Relaxed surfaces of DyRh3B (Pm-3m)

Miller indices refer to the conventional cell with roughly a = 4.2 Å. A slab's termination, or an adsorbate's site, needn't be the most stable one. Unless it was free, the lattice is the bulk crystal's, which may come from another functional.

A (100) slab (3 B, 3 Dy and 9 Rh atoms, net moment 1.2 μB), relaxed in r2SCAN with the first 7 atoms held:
15
Lattice="4.1671 0 0 0 4.1671 0 0 0 25.7577" pbc="T T F"
Dy 0 0 6.516
Rh 2.084 2.084 6.485
Rh 2.084 0 8.495
Rh 0 2.084 8.495
B 2.084 2.084 8.476
Dy 0 0 10.587
Rh 2.084 2.084 10.587
Rh 2.084 0 12.645
Rh 0 2.084 12.645
B 2.084 2.084 12.672
Rh 2.084 2.084 14.742
Dy 0 0 14.76
Rh 2.084 0 16.704
Rh 0 2.084 16.704
B 2.084 2.084 16.899

A (100) slab with H2O added as an adsorbate (12 B, 12 Dy, 2 H, 1 O and 36 Rh atoms, net moment 5.5 μB), relaxed in r2SCAN with the first 32 atoms held:
63
Lattice="8.3342 0 0 0 8.3342 0 0 0 25.7577" pbc="T T F"
B 2.084 2.084 6.351
B 6.251 2.084 6.351
B 2.084 6.251 6.351
B 6.251 6.251 6.351
Rh 2.084 0 6.537
Rh 6.251 0 6.537
Rh 0 2.084 6.537
Rh 4.167 2.084 6.537
Rh 2.084 4.167 6.537
Rh 6.251 4.167 6.537
Rh 0 6.251 6.537
Rh 4.167 6.251 6.537
Dy 0 0 8.48
Dy 4.167 0 8.48
Rh 2.084 2.084 8.506
Rh 6.251 2.084 8.506
Dy 0 4.167 8.48
Dy 4.167 4.167 8.48
Rh 2.084 6.251 8.506
Rh 6.251 6.251 8.506
Rh 2.084 0 10.587
Rh 6.251 0 10.587
Rh 0 2.084 10.587
B 2.084 2.084 10.587
Rh 4.167 2.084 10.587
B 6.251 2.084 10.587
Rh 2.084 4.167 10.587
Rh 6.251 4.167 10.587
Rh 0 6.251 10.587
B 2.084 6.251 10.587
Rh 4.167 6.251 10.587
B 6.251 6.251 10.587
Dy -0.001 0.001 12.667
Dy 4.169 0.001 12.661
Rh 2.082 2.082 12.656
Rh 6.253 2.081 12.657
Dy -0.001 4.166 12.662
Dy 4.167 4.167 12.657
Rh 2.082 6.252 12.655
Rh 6.252 6.252 12.657
Rh 2.084 0.002 14.75
Rh 4.165 2.087 14.742
Rh 2.084 4.169 14.74
Rh 6.248 4.169 14.743
Rh 4.166 6.25 14.739
Rh 6.256 0.003 14.763
B 2.079 2.083 14.771
B 6.251 2.084 14.772
Rh 8.332 2.079 14.762
B 2.08 6.255 14.768
B 6.252 6.256 14.772
Rh 8.333 6.252 14.753
Dy 4.161 0.002 16.713
Dy 4.167 4.168 16.73
Dy 8.33 4.172 16.715
Rh 2.088 2.099 16.761
Rh 6.232 2.104 16.765
Rh 2.093 6.242 16.757
Rh 6.233 6.247 16.763
Dy 0.013 8.325 16.819
O 7.99 0.249 19.209
H 7.049 0.023 19.306
H 8.035 1.206 19.367

A (100) slab with NH3 added as an adsorbate (12 B, 12 Dy, 3 H, 1 N and 36 Rh atoms, net moment 5.1 μB), relaxed in r2SCAN with the first 28 atoms held:
64
Lattice="8.3342 0 0 0 8.3342 0 0 0 25.7577" pbc="T T F"
Dy 0 0 6.516
Dy 4.167 0 6.516
Rh 2.084 2.084 6.485
Rh 6.251 2.084 6.485
Dy 0 4.167 6.516
Dy 4.167 4.167 6.516
Rh 2.084 6.251 6.485
Rh 6.251 6.251 6.485
Rh 2.084 0 8.495
Rh 6.251 0 8.495
Rh 0 2.084 8.495
B 2.084 2.084 8.476
Rh 4.167 2.084 8.495
B 6.251 2.084 8.476
Rh 2.084 4.167 8.495
Rh 6.251 4.167 8.495
Rh 0 6.251 8.495
B 2.084 6.251 8.476
Rh 4.167 6.251 8.495
B 6.251 6.251 8.476
Dy 0 0 10.587
Dy 4.167 0 10.587
Rh 2.084 2.084 10.587
Rh 6.251 2.084 10.587
Dy 0 4.167 10.587
Dy 4.167 4.167 10.587
Rh 2.084 6.251 10.587
Rh 6.251 6.251 10.587
Rh 6.251 0 12.646
Rh 4.168 2.077 12.645
Rh 8.333 2.077 12.645
Rh 2.084 4.167 12.64
Rh 6.251 4.167 12.643
Rh 4.168 6.257 12.645
Rh 8.333 6.258 12.645
Rh 2.083 0 12.65
B 2.083 2.084 12.677
B 6.25 2.085 12.67
B 6.25 6.249 12.67
B 2.083 6.25 12.677
Rh 6.252 2.046 14.749
Rh 2.084 2.086 14.742
Dy 4.171 4.167 14.746
Dy 8.331 4.167 14.748
Rh 2.084 6.248 14.742
Rh 6.252 6.288 14.749
Dy 0.006 0 14.772
Dy 4.161 0 14.771
Rh 2.084 0 16.72
Rh 0.02 2.094 16.7
Rh 4.148 2.094 16.7
Rh 2.084 4.167 16.689
Rh 6.251 4.167 16.691
Rh 0.02 6.24 16.7
Rh 4.148 6.24 16.7
Rh 6.242 0 16.875
B 2.085 2.081 16.936
B 6.253 2.092 16.861
B 6.253 6.243 16.861
B 2.085 6.253 16.936
N 6.178 0 19.052
H 5.205 0 19.336
H 6.631 0.825 19.423
H 6.631 7.509 19.423

A (100) slab with NH3 added as an adsorbate (12 B, 12 Dy, 3 H, 1 N and 36 Rh atoms, net moment 5.4 μB), relaxed in r2SCAN with the first 32 atoms held:
64
Lattice="8.3342 0 0 0 8.3342 0 0 0 25.7577" pbc="T T F"
B 2.084 2.084 6.351
B 6.251 2.084 6.351
B 2.084 6.251 6.351
B 6.251 6.251 6.351
Rh 2.084 0 6.537
Rh 6.251 0 6.537
Rh 0 2.084 6.537
Rh 4.167 2.084 6.537
Rh 2.084 4.167 6.537
Rh 6.251 4.167 6.537
Rh 0 6.251 6.537
Rh 4.167 6.251 6.537
Dy 0 0 8.48
Dy 4.167 0 8.48
Rh 2.084 2.084 8.506
Rh 6.251 2.084 8.506
Dy 0 4.167 8.48
Dy 4.167 4.167 8.48
Rh 2.084 6.251 8.506
Rh 6.251 6.251 8.506
Rh 2.084 0 10.587
Rh 6.251 0 10.587
Rh 0 2.084 10.587
B 2.084 2.084 10.587
Rh 4.167 2.084 10.587
B 6.251 2.084 10.587
Rh 2.084 4.167 10.587
Rh 6.251 4.167 10.587
Rh 0 6.251 10.587
B 2.084 6.251 10.587
Rh 4.167 6.251 10.587
B 6.251 6.251 10.587
Dy 0 0.001 12.67
Dy 4.167 0.001 12.662
Rh 2.082 2.082 12.656
Rh 6.253 2.082 12.657
Dy 0 4.168 12.662
Dy 4.167 4.167 12.655
Rh 2.082 6.253 12.656
Rh 6.253 6.253 12.656
Rh 4.167 2.086 14.739
Rh 2.085 4.168 14.738
Rh 6.249 4.168 14.739
Rh 4.167 6.25 14.738
Rh 2.081 0.001 14.76
Rh 6.254 0.001 14.76
Rh 0 2.082 14.76
B 2.08 2.082 14.771
B 6.254 2.082 14.772
Rh 0 6.255 14.76
B 2.08 6.255 14.771
B 6.254 6.255 14.771
Dy 4.166 0.001 16.711
Dy 0 4.17 16.711
Dy 4.167 4.168 16.726
Dy 0.001 0 16.843
Rh 2.095 2.099 16.762
Rh 6.239 2.098 16.762
Rh 2.098 6.238 16.761
Rh 6.236 6.239 16.762
N 0.002 8.308 19.346
H 0.119 0.911 19.723
H 0.757 7.73 19.704
H 7.46 7.935 19.703
